Relaxed structures: Pmc21 AlInN2(110) [wurtzite (10-10)] on P4/nmm BiOI(001)

3 cells of AlInN2(110) on 7 of BiOI(001), with [1-1-1] along [120]; the film is strained by +4.7% and −0.1% in the plane and −1.5% along its normal. The learned potential PET-MAD placed the film on the substrate, for up to three pairs of terminations. DFT then relaxed up to 6 Å on each side of the interface, with the rest of the substrate held and the rest of the film rigid, and the same atoms of each slab alone.

The strained slab of Pmc21 AlInN2(110) [wurtzite (10-10)] alone (42 Al, 42 In and 84 N atoms), relaxed in r2SCAN+rVV10:
168
Lattice="3.9947 7.9895 0 -11.9842 3.9947 0 0 0 30.72" pbc="T T F"
N -2.652 1.714 6.561
In -6.906 3.917 6.641
In -1.58 5.248 6.641
N -9.309 7.04 6.561
N -3.983 8.372 6.561
In -8.238 10.575 6.641
N -8.876 3.338 6.679
N -3.549 4.67 6.679
N 1.777 6.002 6.679
Al -0.929 1.986 6.856
Al -7.587 7.312 6.856
Al -2.261 8.644 6.856
N -5.601 2.351 7.26
N -0.275 3.683 7.26
In -9.79 5.127 7.295
In -4.463 6.459 7.295
In 0.863 7.79 7.295
N -6.933 9.009 7.26
Al -3.758 2.95 7.356
Al 1.568 4.281 7.356
Al -5.09 9.608 7.356
N 0.078 0.555 7.471
N -6.58 5.881 7.471
N -1.253 7.213 7.471
Al -0.509 0.365 9.341
In -6.499 2.309 9.328
N -3.283 2.983 9.288
In -1.173 3.641 9.328
N 2.043 4.314 9.288
Al -7.167 5.691 9.341
Al -1.841 7.023 9.341
In -7.831 8.967 9.328
N -4.615 9.641 9.288
N -9.029 5.367 9.364
N -3.703 6.699 9.364
N 1.624 8.03 9.364
N 0.014 2.035 10.105
N -6.644 7.361 10.105
N -1.317 8.692 10.105
Al -3.477 1.3 10.204
In -9.48 3.428 10.176
In -4.154 4.76 10.176
In 1.172 6.091 10.176
Al -10.135 6.626 10.204
Al -4.809 7.958 10.204
N -6.308 4.253 10.263
N -0.982 5.584 10.263
N -7.64 10.911 10.262
N -2.96 1.347 12.057
In -0.83 1.983 12.091
Al -6.844 4.06 12.106
Al -1.517 5.391 12.106
N -9.618 6.673 12.057
In -7.488 7.309 12.091
N -4.292 8.004 12.057
In -2.161 8.64 12.091
Al -8.175 10.717 12.106
N -8.722 3.705 12.182
N -3.396 5.037 12.182
N 1.93 6.369 12.182
N -11.659 4.376 12.93
N -6.333 5.708 12.93
N -1.007 7.04 12.93
In -3.84 3.093 13.025
In 1.486 4.425 13.025
Al -9.834 4.981 13.018
Al -4.508 6.312 13.018
Al 0.818 7.644 13.018
In -5.172 9.751 13.025
N -5.992 2.614 13.071
N -0.665 3.946 13.071
N -7.323 9.272 13.071
In -0.503 0.347 14.904
Al -6.517 2.424 14.919
Al -1.19 3.756 14.919
N -9.291 5.037 14.87
In -7.161 5.673 14.904
N -3.965 6.369 14.87
In -1.834 7.005 14.904
N 1.361 7.701 14.87
Al -7.848 9.082 14.919
N -3.069 3.402 14.995
N 2.257 4.733 14.995
N -4.401 10.059 14.995
N -6.006 4.072 15.742
N -0.68 5.404 15.742
N -7.337 10.73 15.742
In -3.513 1.458 15.838
Al -9.507 3.345 15.831
Al -4.181 4.677 15.831
Al 1.146 6.008 15.831
In -10.171 6.784 15.838
In -4.845 8.116 15.838
N -0.338 2.311 15.884
N -6.996 7.637 15.884
N -1.67 8.969 15.884
Al -0.863 2.12 17.732
N -8.964 3.402 17.683
In -6.834 4.038 17.717
N -3.638 4.734 17.683
In -1.507 5.37 17.717
N 1.688 6.065 17.683
Al -7.521 7.447 17.732
Al -2.195 8.778 17.732
In -8.165 10.696 17.717
N -2.742 1.766 17.808
N -9.4 7.092 17.808
N -4.073 8.424 17.808
N -5.679 2.437 18.555
Al -3.854 3.041 18.644
N -0.352 3.769 18.555
Al 1.473 4.373 18.644
N -7.01 9.095 18.555
Al -5.185 9.699 18.644
N -0.011 0.675 18.697
In -9.844 5.149 18.651
N -6.669 6.002 18.697
In -4.518 6.48 18.651
N -1.343 7.333 18.697
In 0.808 7.812 18.651
Al -0.513 0.491 20.543
N -3.293 3.092 20.496
N 2.034 4.423 20.496
Al -7.171 5.817 20.543
Al -1.844 7.148 20.543
N -4.624 9.75 20.496
In -6.48 2.392 20.558
In -1.154 3.723 20.558
N -9.053 5.439 20.626
N -3.727 6.77 20.626
N 1.599 8.102 20.626
In -7.812 9.049 20.558
Al -3.521 1.405 21.408
N 0.002 2.124 21.375
In -9.525 3.487 21.404
In -4.198 4.819 21.404
In 1.128 6.15 21.404
Al -10.179 6.731 21.408
N -6.656 7.45 21.375
Al -4.852 8.063 21.408
N -1.33 8.781 21.375
N -6.346 4.363 21.47
N -1.02 5.695 21.47
N -7.678 11.021 21.47
N -2.909 1.469 23.287
N -9.567 6.796 23.287
N -4.241 8.127 23.287
In -0.783 2.056 23.446
Al -6.8 4.189 23.387
Al -1.474 5.52 23.387
In -7.441 7.382 23.446
In -2.114 8.714 23.446
Al -8.132 10.847 23.387
N -8.682 3.791 23.476
N -3.355 5.123 23.476
N 1.971 6.454 23.476
Al -9.939 5.07 23.887
Al -4.612 6.402 23.887
Al 0.714 7.733 23.887
N -5.947 2.715 24.114
In -3.954 3.169 24.099
N -0.621 4.047 24.114
N -11.591 4.47 24.143
In 1.372 4.501 24.099
N -6.264 5.801 24.143
N -0.938 7.133 24.143
N -7.278 9.373 24.114
In -5.286 9.827 24.099
